Relaxed structures from a DFT study of Nb vacancy in Al3Nb (I4/mmm)

They can include metastable forms and reference structures, such as a clean host or a free molecule. Learned potentials proposed many of the starting structures, and made any amorphous part.

A periodic cell (Al81Nb26), relaxed in r2SCAN:
107
Lattice="0 -11.5036 0 -11.5036 0 0 5.7518 -5.7518 -12.8679" pbc="T T T"
Al -3.834 -15.341 -12.857
Al -0.002 -15.336 -12.866
Al 3.837 -15.336 -12.866
Nb -5.746 -13.416 -12.858
Nb -1.922 -13.416 -12.858
Al 0.003 -11.504 -12.857
Al 3.832 -11.504 -12.857
Nb -5.746 -9.592 -12.858
Nb -1.922 -9.592 -12.858
Al -3.834 -7.667 -12.857
Al -0.002 -7.672 -12.866
Al 3.837 -7.672 -12.866
Al -3.834 -11.504 -12.803
Al -5.759 -15.339 -10.711
Al -1.91 -15.339 -10.712
Al 1.917 -15.337 -10.721
Al -3.834 -13.437 -10.738
Al 0 -13.428 -10.711
Al 3.835 -13.428 -10.711
Al -5.767 -11.504 -10.738
Al -1.901 -11.504 -10.737
Al 1.917 -11.504 -10.736
Al -3.834 -9.571 -10.737
Al 0 -9.58 -10.711
Al 3.835 -9.58 -10.711
Al -5.758 -7.669 -10.711
Al -1.91 -7.669 -10.711
Al 1.917 -7.671 -10.721
Al -3.834 -5.752 -10.736
Al -0.001 -5.752 -10.721
Al 3.836 -5.752 -10.721
Nb -7.66 -15.329 -8.579
Nb -3.834 -15.336 -8.579
Nb -0.008 -15.329 -8.579
Al 1.918 -13.428 -8.579
Al -5.667 -13.336 -8.579
Al -2.002 -13.336 -8.579
Nb -7.667 -11.504 -8.579
Nb -0.002 -11.504 -8.579
Al -5.666 -9.671 -8.579
Al -2.002 -9.671 -8.579
Al 1.917 -9.579 -8.579
Nb -7.66 -7.678 -8.579
Nb -3.834 -7.671 -8.579
Nb -0.009 -7.678 -8.579
Al -5.759 -5.752 -8.579
Al -1.909 -5.752 -8.579
Al 1.918 -5.752 -8.579
Al -7.669 -13.428 -6.446
Al -3.834 -13.437 -6.42
Al 0 -13.428 -6.446
Al -5.768 -11.504 -6.42
Al -1.901 -11.504 -6.42
Al 1.917 -11.504 -6.422
Al -7.669 -9.58 -6.446
Al -3.834 -9.571 -6.42
Al 0 -9.58 -6.446
Al -5.759 -7.669 -6.446
Al -1.91 -7.669 -6.446
Al 1.917 -7.671 -6.436
Al -7.668 -5.752 -6.436
Al -3.834 -5.752 -6.422
Al -0.001 -5.752 -6.436
Al -5.759 -3.835 -6.446
Al -1.91 -3.835 -6.446
Al 1.918 -3.834 -6.436
Al -3.835 -11.504 -4.355
Nb -5.747 -13.416 -4.299
Nb -1.922 -13.416 -4.299
Al -7.672 -11.504 -4.3
Al 0.003 -11.504 -4.3
Nb -9.586 -9.584 -4.284
Nb -5.747 -9.592 -4.299
Nb -1.922 -9.592 -4.299
Al -7.667 -7.672 -4.291
Al -3.834 -7.667 -4.3
Al -0.002 -7.672 -4.291
Nb -5.754 -5.752 -4.284
Nb -1.915 -5.752 -4.284
Nb 1.917 -5.752 -4.287
Al -7.667 -3.832 -4.292
Al -3.834 -3.837 -4.3
Al -0.002 -3.832 -4.292
Nb -9.586 -1.92 -4.284
Al -9.586 -11.504 -2.145
Al -5.748 -11.504 -2.144
Al -1.921 -11.504 -2.144
Al -7.672 -9.59 -2.145
Al -3.834 -9.59 -2.144
Al 0.004 -9.59 -2.145
Al -9.586 -7.666 -2.145
Al -5.748 -7.666 -2.145
Al -1.921 -7.666 -2.145
Al -7.672 -5.752 -2.145
Al -3.834 -5.752 -2.145
Al 0.004 -5.752 -2.145
Al -9.586 -3.838 -2.145
Al -5.748 -3.838 -2.145
Al -1.921 -3.838 -2.145
Al -7.672 -1.914 -2.145
Al -3.834 -1.914 -2.144
Al 0.004 -1.914 -2.145
Nb -7.666 -11.504 -0.005
Nb -0.002 -11.504 -0.005
Nb -3.834 -7.672 -0.005
Nb -3.834 -3.832 -0.005
Nb -3.834 0 -0.002

A periodic cell (Al81Nb26), relaxed in r2SCAN:
107
Lattice="0 -11.5036 0 -11.5036 0 0 5.7518 -5.7518 -12.8679" pbc="T T T"
Al 3.854 -15.34 -12.86
Nb 1.929 -13.426 -12.859
Al 3.852 -11.51 -12.862
Al -3.81 -15.349 -12.829
Al 0.013 -15.349 -12.839
Nb -5.722 -13.423 -12.842
Nb -1.901 -13.418 -12.819
Al -3.829 -11.503 -12.821
Al 0.034 -11.508 -12.83
Nb -1.895 -9.605 -12.846
Al -1.863 -11.47 -10.772
Al 0.066 -9.555 -10.765
Al -3.842 -9.549 -10.758
Al -5.74 -15.367 -10.707
Al -1.898 -15.361 -10.654
Al 1.937 -15.361 -10.71
Al -3.82 -13.448 -10.668
Al 0.029 -13.446 -10.712
Al 3.842 -13.446 -10.7
Al -5.763 -11.497 -10.736
Al 1.957 -11.504 -10.749
Al 3.838 -9.587 -10.718
Al -5.75 -7.677 -10.727
Al -1.891 -7.695 -10.707
Al 1.949 -7.673 -10.726
Al -3.817 -5.78 -10.724
Al 0.023 -5.772 -10.733
Al 3.848 -5.765 -10.728
Al -5.738 -13.454 -8.58
Al 1.803 -13.334 -8.58
Nb -1.854 -13.099 -8.58
Nb -7.667 -11.532 -8.58
Al -3.845 -11.346 -8.58
Al -1.674 -9.801 -8.58
Al 1.814 -9.721 -8.58
Al -5.782 -9.579 -8.58
Nb -3.797 -7.735 -8.58
Nb 0.032 -7.699 -8.58
Nb 3.825 -7.7 -8.58
Al -5.752 -5.793 -8.58
Al -1.892 -5.797 -8.58
Al 1.944 -5.779 -8.58
Nb -3.84 -3.904 -8.58
Nb 0.048 -3.905 -8.58
Nb 3.828 -3.847 -8.58
Al -7.662 -13.446 -6.46
Al -3.82 -13.448 -6.492
Al -1.891 -7.695 -6.453
Al -5.74 -3.863 -6.453
Al -1.898 -3.857 -6.506
Al 0.029 -13.446 -6.448
Al -5.763 -11.497 -6.424
Al -1.863 -11.47 -6.388
Al 1.957 -11.504 -6.411
Al -7.666 -9.587 -6.442
Al 0.066 -9.555 -6.395
Al -3.842 -9.549 -6.402
Al -5.75 -7.677 -6.433
Al 1.949 -7.673 -6.434
Al -7.656 -5.765 -6.432
Al -3.817 -5.78 -6.436
Al 0.023 -5.772 -6.427
Al 1.937 -3.857 -6.45
Nb -5.722 -13.423 -4.318
Nb -1.901 -13.418 -4.341
Al -7.652 -11.51 -4.299
Al -3.829 -11.503 -4.339
Al 0.034 -11.508 -4.33
Nb -9.559 -9.587 -4.268
Nb -5.741 -9.587 -4.277
Nb -1.895 -9.605 -4.314
Al -7.651 -7.678 -4.273
Al -3.816 -7.676 -4.285
Al 0.024 -7.676 -4.293
Nb -9.563 -5.761 -4.271
Nb -5.737 -5.763 -4.281
Nb -1.898 -5.765 -4.29
Al -7.649 -3.836 -4.3
Al -3.81 -3.845 -4.332
Al 0.013 -3.846 -4.322
Nb -9.574 -1.923 -4.301
Al -1.898 -11.508 -2.152
Al -3.814 -5.758 -2.153
Al -9.575 -3.845 -2.15
Al -5.724 -3.844 -2.157
Al -1.899 -3.84 -2.163
Al -7.646 -1.92 -2.153
Al -3.814 -1.92 -2.167
Al 0.018 -1.92 -2.159
Al -9.566 -11.51 -2.139
Al -5.732 -11.51 -2.147
Al -7.651 -9.592 -2.129
Al -3.823 -9.597 -2.142
Al 0.028 -9.596 -2.135
Al -9.566 -7.672 -2.125
Al -5.734 -7.672 -2.133
Al -1.895 -7.671 -2.139
Al -7.65 -5.757 -2.14
Al 0.02 -5.758 -2.145
Nb -11.493 -3.835 -0.015
Nb -3.807 -3.836 -0.024
Al -9.567 -1.924 -0.007
Al -5.728 -1.924 0.001
Al -1.899 -1.927 -0.019
Nb -11.488 -0.011 -0.011
Nb -7.65 -0.013 -0.002
Nb -3.811 -0.009 -0.021
